Relaxed surfaces of NbTi5C3 (C2/m)

Miller indices refer to the conventional cell with roughly a = 5.3 Å, b = 9.2 Å, c = 9.9 Å, beta = 100.3°. A slab's termination, or an adsorbate's site, needn't be the most stable one. Unless it was free, the lattice is the bulk crystal's, which may come from another functional.

A (31-1) slab (36 C, 12 Nb and 60 Ti atoms), relaxed in r2SCAN:
108
Lattice="10.7701 0 0 4.5648 12.7683 0 0 0 25.818" pbc="T T F"
Ti 6.326 12.196 7.691
Ti 4.138 5.75 7.768
C 6.051 10.237 7.999
Ti 11.152 2.003 8.122
C 3.738 3.818 8.099
C 10.73 0.03 8.43
Nb 5.768 8.265 8.392
Ti 13.727 8.415 8.357
C 2.424 6.446 8.545
Ti 3.216 1.906 8.615
Nb 9.927 4.809 8.82
Ti 12.205 11.142 8.832
C 9.478 2.759 9.032
C 11.85 9.152 9.076
Ti 4.393 10.815 9.119
Ti 2.1 4.456 9.152
Ti 8.454 7.449 9.219
Ti 6.194 1.068 9.292
C 8.109 5.465 9.611
C 10.434 11.835 9.62
Ti 9.217 0.77 9.692
Ti 11.564 7.157 9.65
Ti 7.146 10.309 9.796
Ti 4.838 3.887 9.85
C 4.522 1.824 10.234
C 6.788 8.217 10.229
Ti 10.219 9.834 10.238
Nb 1.27 0.248 10.334
Nb 7.849 3.438 10.251
Ti 3.549 6.59 10.435
Ti 6.512 6.178 10.785
Ti 8.788 12.577 10.796
Ti 10.655 2.948 10.906
C 3.175 4.557 10.942
C 5.486 10.94 10.901
Ti 12.937 9.318 10.957
Ti 5.153 8.934 11.383
C 10.307 0.941 11.479
Ti 2.903 2.531 11.473
Ti 9.3 5.663 11.478
C 12.59 7.282 11.483
Ti 11.559 12.053 11.482
C 8.96 3.634 12.036
Ti 12.3 5.272 12.007
Nb 7.952 8.405 12.018
C 11.254 10.019 12.039
Nb 14.543 11.639 12.016
Ti 5.645 1.995 12.056
Ti 8.662 1.617 12.586
C 7.629 6.355 12.606
Ti 10.959 8.006 12.579
C 9.878 12.745 12.588
Ti 4.299 4.734 12.7
Ti 6.593 11.118 12.679
Ti 7.301 4.351 13.139
Ti 9.595 10.735 13.118
Ti 0.667 1.084 13.232
C 4.016 2.724 13.23
Ti 2.936 7.463 13.239
C 6.265 9.114 13.212
Ti 3.685 0.706 13.762
Nb 10.121 3.831 13.802
C 2.641 5.45 13.779
Nb 5.942 7.064 13.8
Ti 12.364 10.197 13.811
C 4.934 11.835 13.782
Ti 6.426 0.17 14.345
C 9.793 1.76 14.339
Ti 2.335 3.416 14.336
C 12.074 8.187 14.335
Ti 4.594 9.806 14.34
Ti 8.741 6.535 14.435
C 8.408 4.529 14.917
Ti 11.728 6.151 14.861
C 10.719 10.912 14.876
Ti 14.009 12.521 14.912
Ti 5.106 2.893 15.022
Ti 7.382 9.291 15.033
Ti 10.345 8.879 15.383
Nb 8.059 2.453 15.484
C 4.808 0.876 15.584
Ti 3.675 5.635 15.58
C 7.106 7.252 15.589
Nb 6.045 12.031 15.567
Ti 6.748 5.16 16.022
Ti 9.056 11.582 15.968
Ti 10.882 1.93 16.126
C 3.46 3.634 16.198
Ti 13.101 8.312 16.168
C 5.785 10.004 16.207
Ti 3.136 1.633 16.526
Ti 5.44 8.02 16.599
Ti 9.502 4.655 16.699
C 12.814 6.317 16.742
Ti 11.794 11.014 16.666
C 15.186 12.71 16.786
Ti 1.689 4.328 16.986
Nb 3.967 10.66 16.998
Ti 6.114 0.795 17.203
C 11.47 9.023 17.273
C 9.369 2.671 17.388
Nb 8.127 7.204 17.426
Ti 10.937 7.054 17.461
Ti 8.948 0.697 17.696
C 10.156 11.652 17.719
C 7.844 5.232 17.819
Ti 9.756 9.719 18.05
Ti 7.569 3.273 18.127

A (012) slab (30 C, 10 Nb and 50 Ti atoms), relaxed in r2SCAN:
90
Lattice="5.3389 0 0 -1.9097 20.9627 0 0 0 25.4755" pbc="T T F"
Ti -0.082 10.01 7.529
Nb 1.599 20.534 7.47
C 2.798 1.452 7.722
C -0.834 11.848 7.826
Ti 1.915 3.176 8.215
Ti 2.514 8.568 8.22
Ti 3.606 13.569 8.21
Ti -1.115 19.089 8.178
C 1.645 10.409 8.439
C 3.338 20.954 8.399
Ti 1.593 17.691 8.84
Ti 4.399 1.885 8.93
Ti -0.077 7.177 8.873
Ti 0.783 12.27 8.986
C 4.319 9.06 9.103
C 0.676 19.579 9.098
Nb 1.653 0.629 9.417
Ti 3.394 11.003 9.425
Ti 2.559 5.766 9.638
Nb -1.065 16.265 9.56
C 3.364 18.211 9.802
C 1.676 7.682 9.863
Ti 0.761 9.585 10.239
Ti 2.451 20.111 10.217
Ti -0.046 4.423 10.291
Ti 1.636 14.904 10.261
C 4.364 6.302 10.52
C 0.72 16.821 10.511
Ti 3.468 8.217 10.885
Ti -0.182 18.77 10.857
Ti 2.596 3.096 11.023
Ti -1.039 13.584 11
C 3.413 15.476 11.333
C 1.705 4.992 11.368
Ti 0.779 6.873 11.621
Nb 2.474 17.407 11.636
Ti -0.062 1.698 11.745
Nb 1.659 12.158 11.706
C 4.398 3.607 12.019
C 0.769 14.127 12.009
Ti 3.513 5.513 12.321
Ti -0.124 16.02 12.316
Ti 2.606 0.353 12.42
Ti 4.318 10.798 12.432
C 1.715 2.238 12.738
C 3.429 12.719 12.738
Ti 2.54 14.64 13.043
Ti 0.823 4.122 13.055
Ti 1.644 9.419 13.159
Ti 3.345 19.925 13.154
C 4.37 0.868 13.456
C 0.751 11.311 13.466
Ti 3.491 2.777 13.731
Nb 4.384 8.031 13.839
Nb -0.139 13.28 13.77
Ti 0.741 18.565 13.855
C 3.446 9.962 14.142
C -0.186 20.446 14.108
Ti 0.834 1.379 14.453
Ti 2.558 11.854 14.475
Ti 1.702 6.668 14.619
Ti 3.39 17.222 14.591
C 0.799 8.617 14.965
C 2.494 19.136 14.955
Ti 3.475 0.053 15.184
Ti -0.116 10.534 15.214
Ti 0.759 15.853 15.237
Ti 4.408 5.328 15.259
C -0.156 17.756 15.612
C 3.495 7.227 15.674
Ti -1.04 19.672 15.837
Nb 2.585 9.173 15.915
Nb 1.776 3.847 16.058
Ti 3.464 14.435 16.05
C 0.843 5.859 16.377
C 2.54 16.378 16.373
Ti 4.369 2.59 16.545
Ti 0.737 13.168 16.49
Ti -0.073 7.747 16.635
Ti 1.597 18.261 16.603
C -0.125 15.029 17.036
C 3.521 4.484 17.076
Ti 1.514 1.299 17.26
Ti 2.634 6.349 17.298
Ti 3.252 11.869 17.266
Ti -0.995 16.87 17.256
C 2.353 13.59 17.65
C 0.631 3.024 17.753
Ti 1.602 15.429 17.947
Nb -0.08 4.904 18.006

A (11-5) slab (36 C, 12 Nb and 60 Ti atoms), relaxed in r2SCAN with the first 58 atoms held:
108
Lattice="5.3598 0 0 1.6246 23.5738 0 0 0 29.542" pbc="T T F"
Ti 1.819 2.23 11.831
Ti 2.637 14.003 11.842
Ti 3.549 8.851 12.007
Ti 4.367 20.625 12.018
C 0.916 0.355 12.247
C 1.749 12.131 12.242
Nb 4.492 3.638 12.424
Ti 5.309 15.411 12.477
Ti 0.864 10.257 12.641
Ti 1.667 22.039 12.655
C 3.61 1.751 12.876
C 4.422 13.538 12.876
Ti 1.818 5.037 13.097
Ti 2.621 16.818 13.111
Ti 3.536 11.664 13.275
Nb 4.353 23.438 13.328
C 0.944 3.147 13.505
C 1.736 14.944 13.51
Ti 4.478 6.45 13.734
Ti 5.296 18.224 13.745
Ti 5.401 1.272 13.921
Ti 6.208 13.072 13.91
C 3.575 4.576 14.149
C 4.408 16.352 14.144
Nb 1.791 7.858 14.326
Ti 2.609 19.632 14.379
Ti 3.523 14.478 14.543
Ti 2.701 2.686 14.558
C 0.909 5.972 14.778
C 1.722 17.758 14.778
Ti 4.477 9.257 14.999
Ti 5.28 21.039 15.013
Nb 5.388 4.085 15.23
Ti 6.195 15.885 15.177
C 3.603 7.367 15.407
C 4.395 19.165 15.412
Ti 1.778 10.671 15.636
Ti 2.595 22.445 15.647
Ti 2.7 5.493 15.823
Ti 3.507 17.293 15.812
C 1.707 20.573 16.046
C 0.875 8.796 16.051
Nb 4.45 12.079 16.229
Ti 3.643 0.279 16.281
Ti 6.182 18.699 16.445
Ti 5.36 6.906 16.46
C 3.568 10.192 16.68
C 4.381 21.979 16.68
Ti 0.955 1.686 16.915
Ti 1.776 13.478 16.901
Nb 2.687 8.305 17.132
Ti 3.494 20.106 17.08
C 0.903 11.588 17.31
C 1.694 23.386 17.314
Ti 3.63 3.092 17.549
Ti 4.437 14.892 17.538
Ti 5.359 9.714 17.725
Ti 6.166 21.514 17.714
Ti 6.22 15.902 7.578
Ti 3.437 17.335 8.097
C 2.592 15.494 8.44
Nb 6.119 18.648 8.681
C 5.226 16.79 9.121
Ti 3.464 20.123 9.322
Ti 2.811 8.549 9.369
Nb 4.245 14.922 9.473
C 2.571 18.248 9.714
Ti 6.134 21.548 9.938
Ti 5.292 9.885 9.969
Ti 1.693 16.315 10.183
C 4.467 8.059 10.294
C 5.227 19.69 10.319
Ti 2.677 11.204 10.575
Nb 3.447 22.983 10.558
Ti 4.341 17.785 10.782
C 1.741 9.31 10.897
C 2.57 21.117 10.936
Ti 4.513 0.815 11.22
Ti 5.315 12.643 11.252
Ti 0.729 7.503 11.374
Nb 1.677 19.21 11.447
C 4.434 10.756 11.605
C 5.258 22.519 11.559
C 2.742 1.199 17.981
C 3.548 12.992 17.98
Ti 0.95 4.482 18.157
Nb 1.885 16.304 18.22
Ti 2.666 11.099 18.327
Ti 3.482 22.92 18.311
C 5.415 2.591 18.648
C 6.259 14.434 18.588
Ti 3.598 5.903 18.793
Ti 4.526 0.743 18.952
Nb 5.357 12.543 19.004
C 2.723 4.01 19.252
C 3.526 15.723 19.268
Ti 0.946 7.328 19.367
Ti 1.851 2.164 19.592
Ti 2.674 13.879 19.6
C 5.41 5.426 19.817
Ti 3.742 8.699 20.033
Ti 5.263 15.321 20.124
Ti 4.502 3.589 20.218
C 2.744 6.901 20.509
Ti 1.825 5.049 20.86
C 5.387 8.166 21.071
Ti 4.565 6.34 21.438
Ti 1.661 7.672 22.026

A (310) slab (36 C, 12 Nb and 60 Ti atoms), relaxed in r2SCAN with the first 42 atoms held:
108
Lattice="9.8724 0 0 0.5164 14.187 0 0 0 25.4941" pbc="T T F"
Ti 6.22 12.303 10.822
C 9.872 9.136 10.892
Ti 3.652 5.969 10.962
Nb 1.339 13.824 11.108
Ti 8.574 7.486 11.24
C 4.936 10.659 11.178
Ti 5.704 1.159 11.394
Ti 3.652 9.015 11.534
C 9.872 12.157 11.46
Ti 0.782 2.674 11.685
C 4.936 13.703 11.75
Ti 8.574 10.546 11.815
C 9.356 1.063 12.04
Ti 5.704 4.205 11.966
Ti 3.652 12.061 12.106
C 4.42 2.561 12.322
Ti 0.782 5.734 12.26
Nb 8.534 13.583 12.392
Ti 5.704 7.251 12.538
C 9.356 4.084 12.608
Ti 3.136 0.917 12.678
Nb 0.822 8.773 12.824
C 4.42 5.608 12.894
Ti 8.057 2.435 12.956
Ti 5.704 10.294 13.11
Ti 3.136 3.964 13.25
C 9.356 7.106 13.176
Ti 0.782 11.809 13.401
Ti 8.057 5.495 13.531
C 4.42 8.652 13.466
Ti 5.704 13.34 13.682
Ti 3.136 7.01 13.822
C 9.356 10.198 13.756
Ti 0.266 0.682 13.976
C 4.42 11.697 14.038
Nb 8.017 8.532 14.108
Ti 5.188 2.2 14.254
C 9.356 13.22 14.324
Ti 3.136 10.053 14.394
Nb 0.306 3.721 14.54
C 3.903 0.556 14.61
Ti 8.057 11.571 14.672
Ti 6.55 8.174 7.612
C 5.24 6.627 7.814
Nb 1.8 9.706 7.908
C 0.418 8.2 8.022
Ti 6.58 11.189 8.109
C 5.257 9.635 8.219
Ti 3.994 5.103 8.272
Ti 9.186 6.558 8.431
Ti 1.724 12.763 8.412
C 0.434 11.173 8.492
Ti 6.193 0.066 8.774
Ti 4.075 7.972 8.816
C 5.366 12.685 8.792
C 9.796 0.029 9.022
Ti 1.269 1.64 8.97
Nb 8.988 9.533 8.992
Ti 6.265 3.095 9.292
Ti 4.129 11.044 9.302
C 4.908 1.519 9.377
Ti 9.095 12.534 9.532
C 9.821 3.021 9.633
Nb 1.37 4.597 9.582
Ti 6.23 6.241 9.63
Ti 4.17 14.06 9.837
Ti 1.321 7.781 9.933
C 4.971 4.55 9.981
Ti 8.602 1.386 10.093
Ti 6.207 9.283 10.238
C 9.908 6.133 10.301
Ti 3.659 2.914 10.365
Ti 1.297 10.788 10.512
Nb 8.561 4.452 10.641
C 4.954 7.614 10.644
Ti 5.174 5.241 14.836
C 8.822 2.051 14.867
Ti 3.148 13.079 15.014
Ti 7.539 0.406 15.236
C 3.873 3.607 15.217
Ti 0.262 6.771 15.155
Ti 5.168 8.309 15.396
C 8.794 5.163 15.544
Ti 2.615 1.933 15.587
Ti 10.122 9.847 15.683
C 3.962 6.654 15.824
Nb 7.501 3.42 15.896
Ti 2.563 5.104 15.873
Ti 5.211 11.289 15.923
Ti 7.518 6.627 16.2
C 8.921 8.173 16.181
Nb 10.212 12.855 16.262
Ti 4.774 0.206 16.45
C 3.943 9.657 16.423
Ti 2.609 8.036 16.467
Ti 9.69 1.612 16.733
C 8.899 11.199 16.722
Ti 7.596 9.597 16.789
C 4.12 12.708 17.034
Ti 4.649 3.213 17.057
Ti 2.769 11.169 17.129
Ti 9.804 4.509 17.231
C 8.393 0.041 17.271
Nb 7.508 12.66 17.261
C 3.604 1.546 17.459
C 8.577 2.986 17.736
Ti 2.877 14.159 17.714
Ti 7.14 1.545 17.882

A (15-1) slab (36 C, 12 Nb and 60 Ti atoms), relaxed in r2SCAN with the first 44 atoms held:
108
Lattice="10.275 0 0 -4.4545 13.4129 0 0 0 25.564" pbc="T T F"
C 0 1.065 10.724
C 5.138 1.073 10.746
Ti 2.584 5.19 10.878
Nb 7.674 5.164 10.888
Ti -2.776 13.266 11.19
Ti 2.346 13.268 11.198
C -0.891 3.971 11.328
C 4.247 3.971 11.328
Ti 1.693 8.087 11.458
Ti 6.815 8.088 11.467
Nb 0.819 2.778 11.769
Ti 5.91 2.751 11.779
C -1.782 6.877 11.932
C 3.356 6.869 11.91
Ti 0.802 10.985 12.042
Ti 5.924 10.981 12.034
Ti 5.018 5.649 12.359
Ti -0.103 5.653 12.366
C -2.673 9.757 12.468
C 2.465 9.765 12.49
Nb 9.456 0.443 12.631
Ti 4.365 0.47 12.622
Ti -0.994 8.545 12.934
Ti 4.127 8.547 12.942
C -3.564 12.663 13.072
C 1.574 12.663 13.072
Ti 3.475 3.366 13.202
Ti 8.597 3.368 13.211
Ti 3.237 11.443 13.523
Nb -1.854 11.47 13.513
C 5.138 2.148 13.654
C 0 2.156 13.676
Ti 2.584 6.264 13.786
Ti 7.706 6.26 13.778
Ti 1.678 0.932 14.11
Ti 6.8 0.928 14.103
C -0.891 5.036 14.212
C 4.247 5.044 14.234
Nb 6.784 9.135 14.375
Ti 1.693 9.161 14.366
Ti 0.788 3.824 14.678
Ti 5.909 3.826 14.686
C -1.782 7.942 14.816
C 3.356 7.942 14.816
Ti 3.529 1.128 7.684
Nb 8.563 1.095 7.722
C 0.092 0.086 7.857
C 5.249 0.089 7.909
Ti 7.782 4.086 8.149
Ti 2.644 4.075 8.2
C 4.313 2.928 8.344
Nb -2.933 12.13 8.294
Ti 2.263 12.212 8.338
C -0.835 2.911 8.359
Ti 6.869 6.98 8.7
C -1.704 5.826 8.845
Ti 1.74 7.002 8.754
Ti 0.812 1.71 8.926
Ti 5.926 1.732 8.949
C 3.434 5.83 8.914
Nb 5.904 9.864 9.196
Ti 0.791 9.805 9.305
Ti -0.115 4.565 9.453
Ti 5.022 4.571 9.466
C -2.634 8.733 9.457
C 2.544 8.73 9.492
Ti -0.132 12.833 9.717
Ti 4.969 12.849 9.691
Nb -0.98 7.483 10.017
Ti 4.145 7.465 10.047
C 1.544 11.576 10.139
C -3.605 11.595 10.191
Ti 3.458 2.309 10.313
Ti 8.595 2.283 10.302
Ti -1.904 10.369 10.598
Ti 3.234 10.378 10.608
Ti 0.817 12.028 14.958
Ti 5.956 12.072 14.983
Nb -0.069 6.733 15.289
Ti 5.024 6.71 15.258
C 2.5 10.852 15.444
Ti 4.364 1.529 15.481
Ti 9.499 1.551 15.542
C -2.64 10.86 15.461
Ti 4.169 9.599 15.845
Ti -1.002 9.569 15.922
C 0.858 0.304 16.085
C 5.967 0.277 16.063
Nb 8.559 4.386 16.097
Ti 3.449 4.474 16.075
Ti 3.276 12.622 16.209
Ti -1.841 12.59 16.255
Ti 7.634 7.249 16.607
Ti 2.548 7.306 16.648
Nb 1.743 2.096 16.724
C -0.047 3.174 16.671
C 5.001 3.16 16.66
Ti 6.708 2.024 16.829
Ti 1.682 10.02 17.143
C 4.165 6.086 17.228
Ti 6.85 10.211 17.223
C -1.043 6.042 17.282
Ti 0.681 4.943 17.439
Ti 5.804 4.877 17.41
C -2.036 8.862 17.714
C 3.293 8.926 17.656
Ti 4.985 7.851 17.878
Ti -0.328 7.801 18.009
